Relaxed structures from a DFT study of interstitial H near the interface of amorphous HfO2 on amorphous InGa3Zn2O8

They can include metastable forms and reference structures, such as a clean host or a free molecule. Learned potentials proposed many of the starting structures, and made any amorphous part.

A periodic cell (Ga30HHf40In10O160Zn20, net moment 1 μB), relaxed in r2SCAN:
261
Lattice="11 0 0 0 11 0 0 0 25.96" pbc="T T T"
Ga 0.856 4.819 0.225
O 0.623 1.321 0.38
Ga 1.805 9.346 0.564
O 4.511 5.718 0.73
O 4.266 10.985 0.652
O 0.526 8.043 0.817
O 3.447 8.452 0.908
Zn 4.768 1.88 1.007
O 10.267 5.815 0.954
In 9.715 2.444 1.096
O 7.687 9.964 1.308
Zn 7.28 0.855 1.714
O 1.829 5.512 1.688
O 7.165 5.864 1.712
Zn 7.071 7.974 1.79
In 9.779 9.817 1.826
O 1.033 10.365 1.935
Ga 1.392 1.3 2.133
O 6.226 2.623 2.132
Zn 5.713 4.57 2.123
Ga 4.489 9.779 2.097
O 3.148 2.03 2.172
Ga 0.502 6.779 2.278
O 9.027 7.785 2.319
O 0.577 3.054 2.357
O 9.322 0.866 2.457
Ga 8.879 5.619 2.541
In 3.456 6.771 2.482
O 8.884 3.732 2.556
Zn 2.634 3.838 2.716
O 5.22 8.085 2.852
O 5.751 0.066 2.964
O 1.7 7.873 3.15
O 4.227 4.913 3.386
O 3.332 10.172 3.482
Zn 7.555 2.852 3.643
O 10.576 5.812 3.565
Zn 4.035 1.013 3.718
Ga 1.488 9.678 3.739
Ga 0.145 4.079 3.873
O 10.293 9.66 3.974
O 1.16 0.786 4.051
O 8.153 6.078 4.286
In 10.068 0.814 4.5
In 9.042 7.976 4.49
Ga 6.73 10.682 4.458
O 1.876 4.262 4.565
Ga 5.429 7.921 4.712
O 7.084 8.917 4.683
O 7.992 1.029 4.905
O 3.426 6.907 4.881
O 10.215 2.99 5.026
O 6.579 3.592 5.083
O 3.664 2.03 5.242
Ga 3.433 5.064 5.174
Ga 7.18 5.224 5.545
O 1.589 9.337 5.594
O 5.857 6.468 5.713
O 5.84 0.291 5.951
In 1.87 1.351 6.007
Ga 2.717 8.037 6.128
Zn 5.042 2.944 6.158
O 4.533 8.729 6.327
O 10.792 0.383 6.542
O 9.695 7.96 6.461
Ga 7.429 1.177 6.743
Zn 10.982 9.372 6.675
Ga 10.393 3.456 6.795
O 4.044 4.559 6.853
Ga 4.688 10.433 7.071
O 1.012 2.736 7.326
O 7.875 5.245 7.279
O 10.473 5.207 7.289
O 2.991 0.096 7.374
Zn 5.607 7.27 7.409
O 6.276 2.374 7.57
O 9.044 2.367 7.566
Ga 9.069 6.67 7.614
O 1.977 7.464 7.715
O 8.277 10.817 7.765
Ga 9.901 0.68 8.197
O 7.353 7.701 8.226
Zn 0.876 5.913 8.281
O 5.721 10.463 8.583
In 7.648 3.666 8.675
O 0.337 9.907 8.662
Ga 4.166 4.712 8.776
Ga 7.388 9.484 8.809
O 4.486 6.697 8.883
Ga 2.145 10.427 8.872
Zn 1.695 2.761 9.048
Zn 5.447 1.544 9.146
O 3.712 2.925 9.16
O 10.143 6.969 9.217
Ga 2.785 7.442 9.448
O 3.389 9.237 9.543
O 5.957 4.661 9.624
O 2.299 5.523 9.635
O 1.931 0.864 9.974
O 9.879 1.082 10.043
Ga 10.668 8.761 10.002
O 7.133 2.111 10.087
O 8.884 9.417 10.121
In 6.264 6.689 10.177
O 6.33 8.881 10.446
O 8.804 4.23 10.477
O 1.276 7.898 10.615
Ga 4.782 9.936 10.639
Ga 9.477 5.953 10.671
O 4.84 0.751 10.782
O 1.015 3.248 10.784
Ga 8.27 0.993 10.988
Zn 0.46 0.583 11.131
In 3.334 2.062 11.165
O 8.076 6.943 11.203
Ga 1.768 4.892 11.448
Zn 7.161 3.509 11.55
Ga 7.839 8.882 11.62
O 3.463 4.075 11.734
O 10.867 5.458 11.759
O 0.093 9.713 11.84
O 5.015 6.715 11.873
In 10.201 3.229 12.04
O 7.586 10.768 12.175
O 4.359 9.417 12.346
O 8.348 2.143 12.508
Ga 4.709 5.086 12.524
Ga 1.114 8.151 12.503
O 2.018 6.422 12.84
O 2.84 1.088 12.949
O 0.047 1.409 12.886
O 6.177 4.115 13.01
Zn 5.537 8.127 13.162
O 1.247 3.927 13.339
O 7.409 8.413 13.317
Zn 10.468 10.573 13.425
O 10.539 7.606 13.541
Zn 3.382 10.321 13.622
O 9.697 4.235 13.921
Hf 0.115 5.671 13.889
Hf 7.38 0.757 14.052
Hf 1.648 2.185 14.07
O 2.115 8.667 14.087
O 4.24 5.255 14.381
Zn 8.95 8.381 14.391
O 5.752 2.002 14.712
Hf 3.132 6.928 14.695
O 8.912 10.558 14.662
O 4.875 7.951 14.983
Hf 5.649 3.989 15.068
O 0.426 10.61 15.124
O 8.509 2.015 15.314
O 6.131 10.583 15.283
O 1.531 5.762 15.355
O 3.119 2.583 15.505
O 3.26 10.644 15.531
O 7.301 4.928 15.648
O 0.511 2.065 15.752
O 9.949 5.95 15.811
H 9.217 6.608 15.829
Hf 9.095 3.924 15.867
Hf 9.978 0.756 16.092
Hf 4.624 0.971 16.125
O 8.086 7.918 16.076
Hf 1.6 9.416 16.168
Hf 6.169 8.798 16.421
O 2.711 7.611 16.634
O 0.015 8.088 16.781
O 10.982 4.078 17.02
O 5.383 3.883 17.081
Hf 1.85 2.957 17.174
Hf 0.758 6.222 17.183
O 5.53 7.106 17.531
O 10.034 10.35 17.532
O 5.956 1.142 17.627
O 9.582 1.829 17.831
O 8.448 4.201 17.766
Hf 6.836 5.511 17.85
Hf 9.134 8.455 17.811
O 3.491 1.803 17.881
O 4.923 9.629 17.875
O 7.453 9.598 17.934
O 2.13 10.075 17.915
O 2.207 4.791 18.029
Hf 3.715 8.006 18.455
O 1.048 1.762 18.599
O 8.241 6.778 18.661
Hf 5.266 2.764 18.843
Hf 10.102 3.623 18.915
O 10.767 5.705 18.929
O 1.678 7.44 18.996
Hf 10.1 0.423 19.249
Hf 6.429 10.891 19.241
Hf 2.673 0.456 19.337
O 6.115 4.659 19.485
O 10.158 8.362 19.574
O 3.875 6.383 19.684
O 6.929 2.018 19.801
O 4.628 0.885 19.987
Hf 1.814 5.564 19.978
O 3.273 9.357 20.09
O 8.397 10.755 20.099
O 0.772 10.738 20.184
O 0.759 3.859 20.344
O 8.883 4.484 20.284
O 4.16 3.404 20.45
O 9.859 2.063 20.46
Hf 9.474 6.456 20.476
Hf 0.981 8.727 20.538
O 6.153 9.721 20.944
O 2.355 1.56 21.149
Hf 4.759 5.274 21.234
Hf 7.609 3.224 21.277
O 0.434 6.736 21.282
O 8.055 7.653 21.305
Hf 0.552 2.25 21.56
O 2.685 5.568 21.784
Hf 8.131 9.596 21.814
Hf 4.378 9.013 21.884
O 10.293 9.425 21.943
Hf 4.194 1.982 22.035
O 6.659 4.871 22.013
O 5.301 7.15 22.019
O 2.285 8.41 22.162
O 6.219 2.112 22.487
O 9.158 5.714 22.479
O 4.22 10.933 22.521
O 8.696 2.802 22.93
O 4.253 3.947 22.926
Hf 7.248 6.658 22.964
O 0.472 3.458 23.13
Hf 1.63 6.734 23.116
O 0.425 0.912 23.24
O 7.217 8.686 23.484
O 8.687 10.736 23.477
Hf 10.679 10.119 23.76
Hf 9.648 4.363 23.884
O 3.161 1.689 24.015
O 0.329 8.169 23.977
O 4.278 8.896 24.019
Hf 7.09 2.182 24.402
O 3.108 6.344 24.42
O 0.31 5.762 24.527
O 5.798 5.946 24.468
Hf 3.913 10.832 24.565
O 6.061 0.287 24.668
Hf 1.264 2.166 24.679
O 8.475 6.539 24.738
Hf 4.143 4.468 24.823
O 1.903 10.266 24.945
O 8.022 3.906 25.063
Hf 7.499 9.954 25.15
O 5.417 2.975 25.397
Hf 10.184 7.331 25.413
Hf 4.64 7.438 25.381
O 10.664 3.477 25.524
O 2.324 3.804 25.485
O 9.601 9.393 25.501
Zn 7.195 5.457 25.825
O 8.201 1.255 25.859
O 6.296 8.377 25.952

A periodic cell (Ga30HHf40In10O160Zn20, charge -1), relaxed in r2SCAN:
261
Lattice="11 0 0 0 11 0 0 0 25.96" pbc="T T T"
Ga 0.854 4.817 0.231
O 0.625 1.317 0.364
Ga 1.812 9.334 0.557
O 4.263 10.985 0.638
O 4.512 5.712 0.709
O 0.588 7.982 0.764
O 3.462 8.452 0.897
Zn 4.764 1.88 1.008
O 10.262 5.804 0.951
In 9.703 2.45 1.09
O 7.674 9.966 1.306
Zn 7.274 0.86 1.72
O 1.832 5.503 1.69
O 7.164 5.872 1.708
Zn 7.075 7.976 1.795
In 9.767 9.834 1.832
O 1.013 10.349 1.911
Ga 1.383 1.298 2.124
O 6.228 2.621 2.118
Zn 5.726 4.568 2.146
Ga 4.489 9.781 2.091
O 3.14 2.028 2.158
O 0.565 3.054 2.342
Ga 0.499 6.775 2.272
O 9.05 7.792 2.293
O 9.311 0.875 2.452
O 8.866 3.731 2.545
Ga 8.878 5.613 2.539
In 3.453 6.775 2.488
Zn 2.641 3.834 2.714
O 5.222 8.086 2.843
O 5.74 0.067 2.961
O 1.689 7.879 3.136
O 4.229 4.918 3.378
O 3.315 10.173 3.459
Zn 7.559 2.834 3.65
O 10.574 5.808 3.559
Zn 4.022 1.008 3.714
Ga 1.473 9.681 3.734
Ga 0.15 4.076 3.87
O 1.157 0.785 4.031
O 10.297 9.666 3.969
O 8.145 6.091 4.269
In 10.066 0.821 4.506
In 9.051 7.979 4.485
Ga 6.728 10.69 4.456
O 1.881 4.259 4.553
Ga 5.438 7.932 4.708
O 7.093 8.923 4.662
O 7.985 1.046 4.897
O 3.412 6.906 4.873
O 10.208 2.998 5.021
O 6.558 3.609 5.055
O 3.664 2.032 5.233
Ga 3.435 5.065 5.175
Ga 7.177 5.23 5.533
O 1.587 9.34 5.589
O 5.851 6.473 5.705
O 5.846 0.286 5.957
In 1.87 1.35 6.006
Ga 2.716 8.04 6.128
Zn 5.043 2.946 6.152
O 4.534 8.731 6.321
O 10.799 0.393 6.542
O 9.695 7.967 6.459
Ga 7.433 1.178 6.747
Zn 10.983 9.38 6.678
Ga 10.395 3.462 6.793
O 4.045 4.558 6.854
Ga 4.689 10.432 7.077
O 1.025 2.76 7.315
O 10.47 5.219 7.274
O 7.867 5.251 7.27
O 2.993 0.099 7.377
Zn 5.608 7.272 7.406
O 6.277 2.381 7.565
O 9.05 2.372 7.57
Ga 9.07 6.671 7.609
O 1.978 7.47 7.718
O 8.283 10.821 7.771
Ga 9.908 0.685 8.208
O 7.353 7.704 8.232
Zn 0.88 5.913 8.269
O 5.72 10.467 8.593
In 7.65 3.672 8.671
O 0.332 9.915 8.668
Ga 4.167 4.709 8.777
Ga 7.391 9.488 8.815
O 4.49 6.694 8.884
Ga 2.144 10.428 8.874
Zn 1.69 2.755 9.045
Zn 5.442 1.545 9.144
O 3.713 2.92 9.163
O 10.145 6.97 9.217
Ga 2.788 7.443 9.451
O 3.391 9.239 9.549
O 2.298 5.523 9.637
O 5.958 4.652 9.65
O 1.933 0.863 9.983
Ga 10.667 8.756 10
O 9.873 1.094 10.063
O 7.131 2.109 10.082
O 8.885 9.422 10.133
In 6.27 6.69 10.176
O 8.806 4.228 10.489
O 6.331 8.88 10.458
O 1.279 7.903 10.622
Ga 4.785 9.94 10.64
Ga 9.479 5.954 10.668
O 4.852 0.755 10.797
O 1.013 3.244 10.788
Ga 8.256 0.987 10.992
Zn 0.456 0.583 11.135
In 3.336 2.061 11.165
O 8.079 6.942 11.216
Ga 1.765 4.892 11.438
Zn 7.138 3.513 11.532
Ga 7.84 8.876 11.628
O 3.457 4.075 11.742
O 10.873 5.464 11.759
O 5.017 6.719 11.878
O 0.099 9.719 11.855
In 10.184 3.223 12.023
O 7.58 10.762 12.188
O 4.353 9.419 12.35
O 8.319 2.141 12.521
Ga 4.706 5.089 12.518
Ga 1.115 8.159 12.505
O 2.021 6.431 12.849
O 0.038 1.417 12.9
O 2.839 1.094 12.957
O 6.173 4.117 13.014
Zn 5.533 8.132 13.161
O 1.252 3.935 13.347
O 7.404 8.412 13.33
Zn 10.457 10.578 13.429
O 10.544 7.609 13.553
Zn 3.378 10.328 13.621
O 9.697 4.236 13.916
Hf 0.118 5.671 13.881
Hf 7.379 0.768 14.047
Hf 1.642 2.191 14.067
O 2.115 8.674 14.099
O 4.237 5.258 14.383
Zn 8.952 8.382 14.389
O 5.748 2.005 14.713
Hf 3.128 6.928 14.693
O 8.904 10.567 14.672
O 4.872 7.953 14.988
Hf 5.645 3.993 15.061
O 0.413 10.604 15.133
O 8.508 2.024 15.321
O 6.122 10.588 15.29
O 1.53 5.763 15.357
O 3.117 2.588 15.509
O 3.255 10.651 15.534
O 7.294 4.938 15.645
O 0.515 2.058 15.758
O 9.949 5.955 15.81
H 9.219 6.615 15.829
Hf 9.089 3.935 15.855
Hf 9.973 0.76 16.096
Hf 4.622 0.975 16.124
O 8.085 7.923 16.078
Hf 1.6 9.418 16.164
Hf 6.168 8.803 16.416
O 2.706 7.609 16.637
O 0.013 8.091 16.785
O 10.978 4.076 17.015
O 5.386 3.88 17.08
Hf 1.848 2.956 17.172
Hf 0.756 6.226 17.178
O 5.527 7.106 17.531
O 10.028 10.352 17.538
O 5.952 1.14 17.63
O 9.577 1.826 17.84
O 8.444 4.201 17.758
Hf 6.832 5.512 17.845
Hf 9.132 8.457 17.811
O 3.489 1.806 17.885
O 4.923 9.627 17.88
O 7.45 9.599 17.938
O 2.134 10.073 17.915
O 2.203 4.792 18.026
Hf 3.713 8.007 18.453
O 1.044 1.759 18.598
O 8.239 6.778 18.656
Hf 5.265 2.765 18.842
Hf 10.097 3.622 18.908
O 10.763 5.705 18.923
O 1.675 7.441 18.995
Hf 6.426 10.89 19.244
Hf 10.1 0.422 19.254
Hf 2.67 0.457 19.337
O 6.107 4.663 19.48
O 10.156 8.362 19.573
O 3.87 6.384 19.684
O 6.929 2.018 19.799
O 4.625 0.883 19.987
Hf 1.811 5.565 19.974
O 3.27 9.354 20.091
O 8.395 10.756 20.101
O 0.775 10.735 20.181
O 0.753 3.861 20.335
O 8.874 4.481 20.269
O 4.157 3.403 20.447
O 9.853 2.064 20.466
Hf 9.473 6.452 20.468
Hf 0.98 8.726 20.539
O 6.155 9.721 20.952
O 2.349 1.567 21.146
Hf 4.756 5.272 21.233
Hf 7.614 3.22 21.278
O 0.433 6.734 21.276
O 8.054 7.651 21.295
Hf 0.547 2.26 21.562
O 2.679 5.563 21.781
Hf 8.138 9.591 21.815
Hf 4.375 9.01 21.884
O 10.296 9.431 21.936
Hf 4.19 1.982 22.035
O 6.658 4.865 22.006
O 5.306 7.148 22.012
O 2.282 8.405 22.164
O 6.216 2.106 22.478
O 9.159 5.704 22.454
O 4.207 10.931 22.512
O 8.687 2.813 22.94
O 4.253 3.948 22.923
Hf 7.255 6.65 22.956
O 0.462 3.468 23.126
Hf 1.625 6.725 23.117
O 0.424 0.914 23.234
O 7.25 8.669 23.491
O 8.694 10.733 23.475
Hf 10.685 10.116 23.761
Hf 9.63 4.383 23.904
O 3.154 1.686 24.007
O 0.303 8.156 23.956
O 4.289 8.894 24.012
Hf 7.085 2.171 24.399
O 3.115 6.349 24.406
O 0.31 5.758 24.527
O 5.808 5.943 24.457
O 6.055 0.275 24.645
Hf 3.904 10.828 24.559
Hf 1.257 2.174 24.672
O 8.5 6.464 24.717
Hf 4.143 4.468 24.827
O 1.897 10.244 24.926
O 8.021 3.878 25.093
Hf 7.502 9.962 25.154
O 5.411 2.964 25.38
Hf 10.181 7.331 25.417
Hf 4.65 7.435 25.381
O 10.662 3.474 25.518
O 2.322 3.807 25.475
O 9.607 9.385 25.504
O 8.194 1.223 25.84
Zn 7.184 5.439 25.829
O 6.315 8.366 25.938

A periodic cell (Ga30HHf40In10O160Zn20, charge -1), relaxed in r2SCAN:
261
Lattice="11 0 0 0 11 0 0 0 25.96" pbc="T T T"
Ga 0.843 4.804 0.24
O 0.62 1.312 0.364
Ga 1.808 9.327 0.557
O 4.257 10.981 0.64
O 4.503 5.703 0.706
O 0.589 7.968 0.753
O 3.459 8.446 0.898
Zn 4.758 1.876 1.012
O 10.254 5.795 0.951
In 9.693 2.446 1.091
O 7.666 9.958 1.304
Zn 7.268 0.853 1.721
O 1.828 5.5 1.691
O 7.161 5.872 1.707
Zn 7.074 7.973 1.798
In 9.762 9.835 1.831
O 1.007 10.344 1.908
Ga 1.38 1.298 2.122
O 6.223 2.619 2.118
Ga 4.488 9.778 2.094
O 3.137 2.028 2.161
Zn 5.726 4.566 2.151
O 0.561 3.057 2.339
Ga 0.494 6.774 2.268
O 9.056 7.792 2.288
O 9.305 0.872 2.452
O 8.859 3.727 2.548
Ga 8.876 5.608 2.54
In 3.448 6.776 2.491
Zn 2.646 3.834 2.718
O 5.222 8.085 2.842
O 5.738 0.066 2.965
O 1.682 7.878 3.135
O 4.231 4.923 3.38
O 3.311 10.171 3.458
O 10.572 5.806 3.558
Zn 4.02 1.006 3.717
Zn 7.552 2.83 3.653
Ga 1.468 9.68 3.733
Ga 0.157 4.078 3.871
O 1.157 0.787 4.027
O 10.298 9.669 3.969
O 8.143 6.096 4.266
In 10.069 0.825 4.506
In 9.057 7.981 4.484
Ga 6.732 10.694 4.46
O 1.887 4.268 4.553
Ga 5.443 7.932 4.706
O 7.098 8.925 4.659
O 7.989 1.053 4.898
O 3.42 6.916 4.873
O 10.219 3.002 5.025
O 6.558 3.616 5.058
O 3.667 2.032 5.236
Ga 3.441 5.073 5.179
Ga 7.184 5.234 5.537
O 1.595 9.348 5.589
O 5.859 6.478 5.71
O 5.857 0.294 5.963
In 1.875 1.34 6.008
Ga 2.73 8.053 6.129
Zn 5.046 2.947 6.159
O 4.548 8.741 6.321
O 10.807 0.397 6.54
O 9.71 7.971 6.456
Zn 10.993 9.386 6.684
Ga 7.445 1.186 6.75
Ga 10.414 3.47 6.796
O 4.05 4.564 6.858
Ga 4.706 10.438 7.087
O 1.036 2.753 7.322
O 10.495 5.225 7.282
O 7.888 5.259 7.268
O 3.008 0.1 7.381
Zn 5.631 7.29 7.405
O 6.292 2.391 7.569
O 9.065 2.381 7.57
Ga 9.094 6.676 7.61
O 2.002 7.484 7.723
O 8.3 10.832 7.774
Ga 9.925 0.7 8.211
O 7.373 7.715 8.236
Zn 0.903 5.928 8.278
O 5.741 10.476 8.599
In 7.669 3.681 8.673
O 0.355 9.928 8.668
Ga 4.188 4.724 8.782
Ga 7.415 9.5 8.822
O 4.518 6.708 8.884
Ga 2.168 10.434 8.884
Zn 1.719 2.764 9.044
Zn 5.463 1.56 9.152
O 3.739 2.934 9.169
O 10.176 6.985 9.211
Ga 2.819 7.457 9.452
O 2.331 5.538 9.641
O 3.422 9.252 9.559
O 5.981 4.667 9.654
O 1.958 0.872 9.989
Ga 10.693 8.771 10.002
O 9.893 1.113 10.066
O 7.155 2.12 10.09
O 8.914 9.438 10.132
In 6.304 6.708 10.169
O 8.839 4.239 10.48
O 6.368 8.901 10.47
O 1.311 7.927 10.617
Ga 9.518 5.964 10.667
Ga 4.816 9.955 10.652
O 4.874 0.771 10.804
O 1.061 3.252 10.795
Ga 8.276 0.99 10.999
Zn 0.476 0.591 11.135
In 3.355 2.076 11.171
O 8.116 6.954 11.2
Ga 1.796 4.912 11.447
Zn 7.179 3.532 11.537
Ga 7.884 8.886 11.636
O 10.917 5.483 11.746
O 3.49 4.089 11.757
O 5.059 6.745 11.876
O 0.12 9.74 11.858
In 10.217 3.238 12.009
O 7.638 10.764 12.217
O 4.404 9.438 12.367
O 8.336 2.15 12.523
Ga 4.747 5.113 12.507
Ga 1.161 8.18 12.497
O 2.068 6.454 12.847
O 0.061 1.429 12.899
O 2.877 1.109 12.971
O 6.236 4.175 13.02
Zn 5.598 8.154 13.163
O 7.482 8.383 13.34
O 1.264 3.943 13.353
Zn 10.467 10.603 13.437
O 10.612 7.629 13.523
Zn 3.421 10.342 13.636
O 9.676 4.262 13.836
Hf 0.142 5.68 13.9
Hf 7.428 0.831 14.067
Hf 1.664 2.202 14.067
O 2.15 8.702 14.099
O 4.277 5.279 14.376
Zn 9.062 8.388 14.362
O 5.793 2.07 14.708
Hf 3.153 6.945 14.686
O 8.906 10.575 14.716
O 4.908 7.967 14.978
Hf 5.697 4.062 15.057
O 0.408 10.605 15.141
O 8.569 2.093 15.316
O 1.622 5.736 15.35
O 6.109 10.634 15.282
O 3.138 2.613 15.512
O 3.283 10.678 15.555
O 7.286 5.142 15.655
O 10.076 5.931 15.724
H 7.855 6.908 15.715
O 0.566 2.038 15.765
Hf 9.122 4.12 15.812
O 7.984 7.841 15.999
Hf 9.98 0.802 16.116
Hf 4.623 1.054 16.098
Hf 1.612 9.43 16.162
Hf 6.058 8.892 16.448
O 2.731 7.648 16.626
O 0.005 8.089 16.765
O 10.952 4.016 17.04
O 5.433 3.876 17.073
Hf 0.68 6.162 17.093
Hf 1.849 2.944 17.184
O 5.51 7.12 17.545
O 10.034 10.343 17.537
O 5.946 1.132 17.623
O 8.407 4.188 17.723
Hf 9.186 8.429 17.801
O 7.473 9.579 17.848
O 3.498 1.821 17.889
O 9.556 1.785 17.888
Hf 6.798 5.515 17.89
O 4.908 9.636 17.943
O 2.14 10.069 17.92
O 2.169 4.789 18.012
Hf 3.674 7.985 18.472
O 1.054 1.73 18.6
O 8.233 6.782 18.627
Hf 5.267 2.751 18.85
Hf 10.044 3.591 18.899
O 10.734 5.704 18.904
O 1.656 7.456 19.008
Hf 6.416 10.87 19.229
Hf 10.088 0.379 19.274
Hf 2.664 0.45 19.336
O 6.077 4.652 19.507
O 10.131 8.379 19.555
O 3.837 6.351 19.675
O 6.922 2.003 19.805
Hf 1.769 5.563 19.941
O 4.627 0.867 19.983
O 3.25 9.34 20.108
O 8.365 10.72 20.083
O 0.781 10.721 20.192
O 0.711 3.853 20.317
O 8.828 4.474 20.251
O 9.834 2.036 20.48
O 4.151 3.378 20.453
Hf 9.459 6.431 20.461
Hf 0.986 8.717 20.55
O 6.138 9.701 20.939
O 2.341 1.561 21.148
Hf 4.718 5.252 21.243
Hf 7.594 3.205 21.294
O 0.402 6.736 21.267
O 8.039 7.63 21.284
Hf 0.536 2.258 21.555
O 2.637 5.539 21.762
Hf 8.117 9.57 21.81
Hf 4.364 8.998 21.889
O 10.274 9.427 21.923
Hf 4.176 1.969 22.042
O 6.631 4.847 22.017
O 5.285 7.131 22.005
O 2.271 8.385 22.174
O 9.142 5.677 22.44
O 6.201 2.095 22.487
O 4.199 10.92 22.515
O 4.226 3.939 22.927
Hf 7.239 6.629 22.949
O 8.669 2.803 22.952
O 0.446 3.462 23.123
Hf 1.607 6.701 23.113
O 0.408 0.904 23.232
O 7.233 8.651 23.484
O 8.675 10.717 23.469
Hf 10.665 10.106 23.751
Hf 9.614 4.378 23.912
O 0.28 8.143 23.942
O 3.141 1.674 24.009
O 4.282 8.885 24.014
Hf 7.074 2.162 24.407
O 3.106 6.34 24.396
O 0.299 5.748 24.53
O 5.8 5.934 24.456
O 6.045 0.264 24.648
Hf 3.892 10.819 24.563
Hf 1.243 2.165 24.668
O 8.498 6.442 24.704
Hf 4.129 4.46 24.834
O 1.889 10.233 24.925
O 8.011 3.866 25.108
Hf 7.49 9.949 25.152
O 5.398 2.956 25.381
Hf 10.171 7.324 25.416
Hf 4.642 7.426 25.38
O 10.652 3.465 25.518
O 2.309 3.798 25.476
O 9.596 9.376 25.499
O 8.187 1.211 25.84
Zn 7.175 5.435 25.829
O 6.31 8.352 25.936
